Relaxed crystal structures

Ti3NiN (Cmcm), relaxed in r2SCAN:
{"group": "Cmcm", "cell": {"a": 3.022, "b": 10.341, "c": 8.108}, "sites": [["Ti", "4c", 0, 0.0572, 0.25], ["Ti", "8f", 0, 0.3697, 0.0577], ["Ni", "4c", 0, 0.7491, 0.25], ["N", "4a", 0, 0, 0]]}
